Relaxed point defects in LiAlSiTe4 (I-4)

Each is one defect in a periodic cell, named by the atoms that it adds and removes. Nearby atoms may have rearranged, and its site needn't be the most stable one. Unless it was free, the lattice is the bulk crystal's, which may come from another functional.

Al in place of one Si atom (Al17Li16Si15Te64, charge -1), relaxed in r2SCAN+rVV10:
112
Lattice="0 -12.8503 -10.6569 -12.8503 0 -10.6569 12.8503 0 -10.6569" pbc="T T T"
Te -1.565 -11.31 -28.067
Al -0.073 -12.845 -26.65
Li -3.192 -9.675 -26.638
Te -4.837 -11.361 -25.181
Te 1.582 -11.361 -25.229
Te -1.584 -7.911 -25.231
Si 3.193 -12.842 -23.994
Si -3.194 -6.431 -23.994
Te -8.102 -11.219 -22.819
Te -1.715 -11.237 -22.767
Te 4.705 -11.238 -22.762
Te -4.704 -8.034 -22.759
Te 1.716 -8.034 -22.766
Te -1.712 -4.809 -22.755
Li -12.808 -12.83 -21.312
Li -6.448 -12.837 -21.303
Li 6.427 -12.846 -21.317
Al -9.639 -9.708 -21.307
Al -3.216 -9.647 -21.324
Al 3.217 -9.627 -21.326
Li 0.005 -6.424 -21.317
Te -11.172 -11.203 -19.89
Te -4.807 -11.139 -19.869
Te 1.617 -11.131 -19.886
Te 8.032 -11.109 -19.91
Te -8.031 -8.16 -19.906
Te -1.617 -8.144 -19.884
Te 4.805 -8.133 -19.87
Te -4.807 -4.711 -19.877
Te 1.621 -4.714 -19.874
Te -1.605 -1.713 -19.894
Si 0.001 -9.637 -18.651
Si 6.429 -9.638 -18.651
Si 0.002 -3.21 -18.651
Si -6.427 -9.631 -18.648
Te -1.492 -11.251 -17.415
Te 4.924 -11.254 -17.428
Te -7.924 -11.236 -17.404
Te -11.279 -7.96 -17.406
Te -4.921 -8.014 -17.427
Te 1.494 -8.021 -17.417
Te 7.926 -8.031 -17.409
Te -7.93 -4.84 -17.446
Te -1.503 -4.831 -17.43
Te 4.928 -4.828 -17.423
Te -4.922 -1.581 -17.447
Te 1.473 -1.605 -17.395
Al -6.427 -12.844 -15.982
Al 6.429 -12.847 -15.986
Li -9.654 -9.594 -15.973
Li -3.212 -9.631 -15.978
Li 3.214 -9.641 -15.978
Al -12.775 -6.426 -15.991
Al -6.428 -6.423 -15.985
Al -0.009 -6.421 -15.975
Al 6.428 -6.428 -15.981
Li -9.648 -3.233 -15.991
Li -3.201 -3.189 -15.992
Li 3.21 -3.21 -15.981
Li 9.641 -3.212 -15.979
Te -4.831 -4.897 -14.573
Te -8.02 -1.522 -14.574
Te 1.601 -11.35 -14.534
Te -4.828 -11.348 -14.544
Te -8.013 -7.908 -14.522
Te -1.601 -7.921 -14.534
Te 4.828 -7.924 -14.544
Te -11.266 -4.886 -14.481
Te 1.601 -4.931 -14.541
Te 8.019 -4.925 -14.538
Te -1.584 -1.533 -14.484
Te 4.829 -1.496 -14.54
Si -3.203 -12.829 -13.305
Si -9.629 -6.398 -13.31
Si -3.236 -6.413 -13.333
Si 3.206 -6.442 -13.306
Si -9.613 -0.005 -13.331
Si -3.22 -0.022 -13.313
Te -4.746 -8.048 -12.161
Te -1.723 -11.219 -12.069
Te 1.726 -8.05 -12.069
Te -8.113 -4.804 -12.069
Te -1.726 -4.797 -12.123
Te 4.71 -4.806 -12.104
Te -11.123 -1.619 -12.12
Te -4.736 -1.613 -12.068
Te 1.711 -1.614 -12.101
Te 8.142 -1.614 -12.105
Al -3.209 -9.56 -10.652
Li -0.042 -6.436 -10.66
Li 6.426 -6.426 -10.66
Al -9.639 -3.206 -10.656
Al -3.212 -3.214 -10.658
Al 3.207 -3.213 -10.661
Al 9.642 -3.209 -10.661
Li -0.005 0 -10.661
Li -6.403 -6.434 -10.647
Te -1.674 -8.067 -9.237
Te -4.794 -4.718 -9.198
Te 1.604 -4.71 -9.236
Te -8.058 -1.704 -9.195
Te -1.622 -1.707 -9.215
Te 4.806 -1.711 -9.222
Al 0.003 -9.634 -7.992
Si -6.424 -3.211 -7.995
Si -0.002 -3.213 -7.995
Si 6.424 -3.211 -7.994
Te -4.926 -1.593 -6.767
Te 1.502 -1.592 -6.773
Te -1.473 -4.816 -6.736
Al 0.01 -0.002 -5.317
Te -1.601 -1.491 -3.883
